Relaxed point defects in GaSiO3 (I41/a)

Each is one defect in a periodic cell, named by the atoms that it adds and removes. Nearby atoms may have rearranged, and its site needn't be the most stable one. Unless it was free, the lattice is the bulk crystal's, which may come from another functional.

Si in place of one Ga atom (Ga15O48Si17, charge -1), loosely relaxed in r2SCAN:
80
Lattice="6.8177 6.8177 -6.7754 6.8177 6.8177 6.7754 6.8177 -6.8177 -6.7754" pbc="T T T"
O 12.256 0.101 -11.999
O 14.329 1.717 -11.8
Si 12.796 1.455 -11.369
O 12.786 1.396 -9.726
O 11.121 -0.869 -8.611
Ga 11.498 0.887 -8.46
O 10.088 1.967 -8.528
O 17.149 4.861 -8.491
Ga 14.303 2.051 -8.428
Ga 12.937 4.782 -8.433
Si 8.732 2.579 -7.989
O 8.805 -4.256 -7.183
O 12.68 1.439 -7.11
O 14.559 5.394 -7.11
O 8.752 2.684 -6.345
Si 12.277 1.869 -5.58
O 15.346 3.353 -5.585
O 11.94 3.474 -5.551
Si 14.996 4.96 -5.589
Si 8.795 -4.253 -5.538
O 8.245 -0.086 -5.201
O 8.614 -2.707 -5.093
O 6.183 -1.714 -5.109
O 11.006 1.054 -5.074
Ga 9.24 1.383 -5.08
Ga 5.349 2.532 -5.083
Ga 8.364 4.341 -5.08
Ga 18.051 5.467 -5.085
O 16.281 5.77 -5.108
O 11.218 5.976 -5.064
Ga 11.596 7.757 -5.083
Si 7.701 -1.458 -4.614
O 13.576 1.647 -4.622
Si 15.142 2.097 -4.58
Si 12.136 4.76 -4.572
O 13.723 5.153 -4.592
O 8.659 2.59 -3.763
O 5.005 4.275 -3.757
O 12.817 8.206 -3.784
O 15.547 2.533 -3.058
O 7.656 -1.419 -2.969
O 11.7 4.342 -3.046
O 6.743 1.658 -2.189
Si 8.312 2.095 -2.24
Si 5.277 4.732 -2.208
Si 12.77 8.269 -2.167
O 6.84 5.207 -2.068
O 9.274 0.876 -1.855
O 4.233 0.974 -1.755
O 15.351 10.912 -1.752
Ga 8.92 -0.881 -1.69
Ga 2.471 1.339 -1.722
Ga 12.342 2.693 -1.693
Ga 14.874 4.13 -1.669
Ga 11.151 5.505 -1.686
O 11.873 9.54 -1.706
O 9.374 5.855 -1.595
O 14.285 8.498 -1.647
O 12.165 6.95 -1.508
Si 5.455 1.86 -1.209
O 5.058 3.449 -1.245
O 8.518 3.357 -1.234
Si 8.146 4.935 -1.155
Si 11.699 11.062 -1.22
O 11.582 4.222 -0.399
O 5.871 1.451 0.296
O 7.774 5.29 0.416
O 11.77 11.014 0.423
Si 11.704 4.242 1.236
Si 6.419 4.648 1.616
Ga 7.641 2.26 1.673
O 11.895 2.711 1.698
Ga 8.998 5.935 1.709
O 9.273 7.698 1.733
O 3.299 1.928 1.828
O 10.409 4.889 1.903
O 7.619 5.362 2.879
Si 7.638 5.346 4.543
O 6.116 5.141 5.006
O 8.255 6.705 5.061

Si in place of one O atom (Ga16O47Si17, charge +2), loosely relaxed in r2SCAN:
80
Lattice="6.8177 6.8177 -6.7754 6.8177 6.8177 6.7754 6.8177 -6.8177 -6.7754" pbc="T T T"
O 14.411 1.464 -11.75
Si 12.843 1.478 -11.361
O 12.739 1.457 -9.741
O 11.192 -0.807 -8.651
Ga 11.461 0.961 -8.454
O 10.081 2.075 -8.391
Ga 14.416 1.827 -8.347
Si 8.661 2.473 -7.81
O 8.77 -4.325 -7.131
O 12.663 1.397 -7.08
O 14.535 5.093 -7.077
O 8.628 2.579 -6.164
Ga 8.076 4.607 -5.698
Si 12.263 1.89 -5.57
O 11.943 3.493 -5.631
Si 15.062 4.788 -5.571
Si 8.791 -4.363 -5.479
O 15.493 3.216 -5.448
O 18.877 7.089 -5.351
O 8.554 -0.287 -5.324
O 11.42 6.063 -5.33
O 5.306 -4.031 -5.231
O 6.216 -1.545 -5.223
O 16.272 5.767 -5.172
Ga 11.71 7.855 -5.173
Ga 18.052 5.476 -5.116
O 11.006 1.089 -4.968
O 8.477 -2.881 -4.935
Ga 9.145 1.354 -4.795
Si 12.228 4.817 -4.763
Si 7.734 -1.47 -4.649
O 13.539 1.637 -4.592
Si 15.148 1.93 -4.505
O 13.805 5.04 -4.53
Ga 12.007 -1.24 -4.429
O 13.005 8.182 -3.868
O 5.096 4.356 -3.813
Si 9.739 4.381 -3.46
O 11.486 4.515 -3.23
O 7.549 -1.28 -3.017
O 15.508 2.374 -2.962
Si 8.397 1.777 -2.518
O 6.793 1.834 -2.267
Si 12.855 8.377 -2.251
Si 5.32 4.782 -2.248
O 9.516 5.622 -2.227
O 8.922 3.373 -2.067
O 6.918 5.159 -2.051
Ga 5.573 -1.612 -1.972
O 12.149 9.797 -1.955
O 10.363 -1.879 -1.949
Ga 8.781 -1.075 -1.642
O 4.36 0.965 -1.622
Ga 2.562 1.256 -1.636
Ga 14.777 3.943 -1.63
Ga 11.443 5.576 -1.582
O 11.921 7.248 -1.601
O 14.328 8.302 -1.599
O 1.66 -0.273 -1.535
O 9.13 0.755 -1.495
O 15.064 10.806 -1.465
O 5.019 3.51 -1.292
Si 8.314 4.841 -1.34
Si 11.722 11.208 -1.311
Si 5.548 1.975 -1.215
Ga 11.57 1.373 -0.632
O 11.353 4.374 -0.296
O 8.345 4.993 0.208
O 6.075 1.642 0.291
O 11.668 11.056 0.316
Si 11.733 4.354 1.288
Ga 11.981 9.295 1.595
Ga 7.887 1.846 1.652
O 3.38 1.941 1.831
Ga 8.969 5.66 1.825
O 9.181 7.476 1.803
O 10.525 4.819 2.226
O 7.611 5.251 3.004
Si 7.648 5.337 4.625
O 6.062 5.48 5.048

O in place of one Ga atom (Ga15O49Si16, charge +1), relaxed in r2SCAN:
80
Lattice="6.8177 6.8177 -6.7754 6.8177 6.8177 6.7754 6.8177 -6.8177 -6.7754" pbc="T T T"
O 12.356 0.148 -11.986
O 14.45 1.692 -11.56
Si 12.865 1.478 -11.28
O 12.751 1.404 -9.647
O 11.107 -0.88 -8.672
O 17.131 4.892 -8.606
O 9.962 1.856 -8.507
Ga 12.938 4.613 -8.492
Ga 11.437 0.878 -8.431
Ga 14.345 1.752 -8.275
Si 8.667 2.503 -7.87
O 14.559 5.243 -7.159
O 8.634 -4.297 -7.1
O 12.598 1.285 -7.026
O 8.749 2.689 -6.256
O 12.181 3.494 -5.67
Si 15.096 4.948 -5.638
Si 8.786 -4.228 -5.468
Si 12.329 1.862 -5.523
O 15.473 3.364 -5.467
O 16.35 5.882 -5.314
O 6.22 -1.628 -5.239
O 8.344 -0.059 -5.163
Ga 5.329 2.56 -5.189
Ga 18.112 5.537 -5.176
O 5.221 -4.062 -5.057
O 8.637 -2.675 -5.073
Ga 11.471 7.624 -5.078
O 11.298 5.878 -4.983
Ga 9.247 1.463 -4.947
O 11.039 1.242 -4.818
Ga 8.399 4.486 -4.844
Si 7.708 -1.413 -4.637
O 13.663 1.612 -4.612
Si 12.34 4.692 -4.595
O 13.857 5.276 -4.629
Si 15.216 2.097 -4.478
O 4.959 4.29 -3.852
O 12.834 8.325 -3.796
O 8.557 2.595 -3.603
O 12.022 4.147 -3.097
O 7.594 -1.408 -2.995
O 15.55 2.559 -2.938
Si 5.277 4.756 -2.319
O 9.467 5.336 -2.31
O 6.849 5.169 -2.221
O 6.65 1.538 -2.05
Si 8.208 2.071 -2.096
Si 12.702 8.265 -2.099
Ga 11.224 5.284 -1.859
O 12.002 6.897 -1.758
Ga 8.866 -0.904 -1.718
O 9.195 0.876 -1.692
Ga 12.119 2.314 -1.701
O 11.793 9.54 -1.739
O 15.268 10.8 -1.736
Ga 2.4 1.329 -1.625
Ga 15.187 4.337 -1.599
O 14.179 8.43 -1.506
Si 8.222 4.936 -1.37
O 4.996 3.492 -1.321
Si 11.666 11.098 -1.307
O 4.15 0.954 -1.243
Si 5.397 1.945 -1.128
O 8.279 3.317 -1.027
O 11.655 4.122 -0.476
O 8.164 5.813 -0.035
O 11.826 11.098 0.32
O 5.887 1.778 0.484
Si 11.773 4.249 1.162
Ga 9.102 5.993 1.48
O 3.408 2.054 1.789
Ga 6.554 2.821 1.827
O 10.427 4.844 1.784
O 9.39 7.694 1.963
O 6.657 4.596 2.07
O 7.785 5.175 2.779
Si 7.639 5.253 4.522
O 6.081 5.123 4.812
O 8.307 6.624 4.881
